Relaxed structures: Ag(111) on VC(001) (rock salt structure)

The metal film is strained to fit the substrate, and the learned potential PET-MAD placed it. DFT then relaxed the substrate's upper half and the film's two nearest planes, with the rest of the film rigid.

The substrate's slab alone (40 C and 40 V atoms), relaxed in r2SCAN+rVV10:
80
Lattice="-5.8524 5.8524 0 -8.7786 -5.8524 0 0 0 26.8623" pbc="T T F"
C -7.316 -4.39 5.5
C -10.242 -1.463 5.5
C -7.316 -1.463 5.5
C -4.39 -1.463 5.5
C -10.242 1.463 5.5
C -7.316 1.463 5.5
C -4.39 1.463 5.5
C -1.464 1.463 5.5
C -7.316 4.389 5.5
C -4.39 4.389 5.5
V -8.779 -2.926 5.676
V -5.853 -2.926 5.676
V -11.705 0 5.676
V -8.779 0 5.676
V -5.853 0 5.676
V -2.927 0 5.676
V 0 0 5.676
V -8.779 2.926 5.676
V -5.853 2.926 5.676
V -2.927 2.926 5.676
V -7.316 -4.389 7.617
C -8.779 -2.926 7.616
C -5.852 -2.926 7.616
V -10.242 -1.463 7.617
V -7.316 -1.463 7.617
V -4.389 -1.463 7.617
C -11.705 0 7.616
C -8.779 0 7.616
C -5.852 0 7.616
C -2.926 0 7.616
C 0 0 7.616
V -10.242 1.463 7.617
V -7.316 1.463 7.617
V -4.389 1.463 7.617
V -1.463 1.463 7.617
C -8.779 2.926 7.616
C -5.852 2.926 7.616
C -2.926 2.926 7.616
V -7.315 4.389 7.617
V -4.389 4.389 7.617
V -8.778 -2.925 9.633
V -5.852 -2.925 9.633
V -11.704 0.001 9.633
V -8.778 0.001 9.633
V -5.852 0.001 9.633
V -2.926 0.001 9.633
V 0.001 0.001 9.633
V -8.778 2.927 9.633
V -5.852 2.927 9.633
V -2.926 2.927 9.633
C -7.315 -4.389 9.719
C -10.241 -1.462 9.719
C -7.315 -1.462 9.719
C -4.389 -1.462 9.719
C -10.241 1.464 9.719
C -7.315 1.464 9.719
C -4.389 1.464 9.719
C -1.463 1.464 9.719
C -7.315 4.39 9.719
C -4.389 4.39 9.719
V -7.315 -4.389 11.631
V -10.241 -1.462 11.631
V -7.315 -1.462 11.631
V -4.389 -1.462 11.631
V -10.241 1.464 11.631
V -7.315 1.464 11.631
V -4.389 1.464 11.631
V -1.462 1.464 11.631
V -7.315 4.39 11.631
V -4.389 4.39 11.631
C -8.778 -2.925 11.8
C -5.852 -2.925 11.8
C -11.704 0.001 11.8
C -8.778 0.001 11.8
C -5.852 0.001 11.8
C -2.926 0.001 11.8
C 0.001 0.001 11.8
C -8.778 2.927 11.8
C -5.852 2.927 11.8
C -2.926 2.927 11.8

The strained film alone (48 Ag atoms), relaxed in r2SCAN+rVV10:
48
Lattice="-5.8524 5.8524 0 -8.7786 -5.8524 0 0 0 26.8623" pbc="T T F"
Ag -7.314 -4.289 14.098
Ag -9.265 -2.338 14.098
Ag -6.583 -1.363 14.098
Ag -11.216 -0.387 14.098
Ag -3.9 -0.387 14.098
Ag -8.533 0.588 14.098
Ag -1.218 0.588 14.098
Ag -5.851 1.563 14.098
Ag -10.484 2.539 14.098
Ag -3.169 2.539 14.098
Ag -7.802 3.514 14.098
Ag -5.12 4.49 14.098
Ag -8.998 -3.971 16.438
Ag -6.316 -2.995 16.438
Ag -10.949 -2.02 16.438
Ag -3.634 -2.02 16.438
Ag -8.267 -1.044 16.438
Ag -12.9 -0.069 16.438
Ag -5.584 -0.069 16.438
Ag -10.217 0.906 16.438
Ag -2.902 0.906 16.438
Ag -7.535 1.882 16.438
Ag -4.853 2.857 16.438
Ag -6.804 4.808 16.438
Ag -8.735 -5.596 18.762
Ag -10.686 -3.645 18.762
Ag -8.003 -2.67 18.762
Ag -12.637 -1.694 18.762
Ag -5.321 -1.694 18.762
Ag -9.954 -0.719 18.762
Ag -2.639 -0.719 18.762
Ag -7.272 0.256 18.762
Ag -11.905 1.232 18.762
Ag -4.59 1.232 18.762
Ag -9.223 2.207 18.762
Ag -6.54 3.183 18.762
Ag -7.597 -4.295 21.115
Ag -9.548 -2.345 21.115
Ag -6.865 -1.369 21.115
Ag -11.499 -0.394 21.115
Ag -4.183 -0.394 21.115
Ag -8.816 0.582 21.115
Ag -1.501 0.582 21.115
Ag -6.134 1.557 21.115
Ag -10.767 2.532 21.115
Ag -3.452 2.532 21.115
Ag -8.085 3.508 21.115
Ag -5.402 4.483 21.115
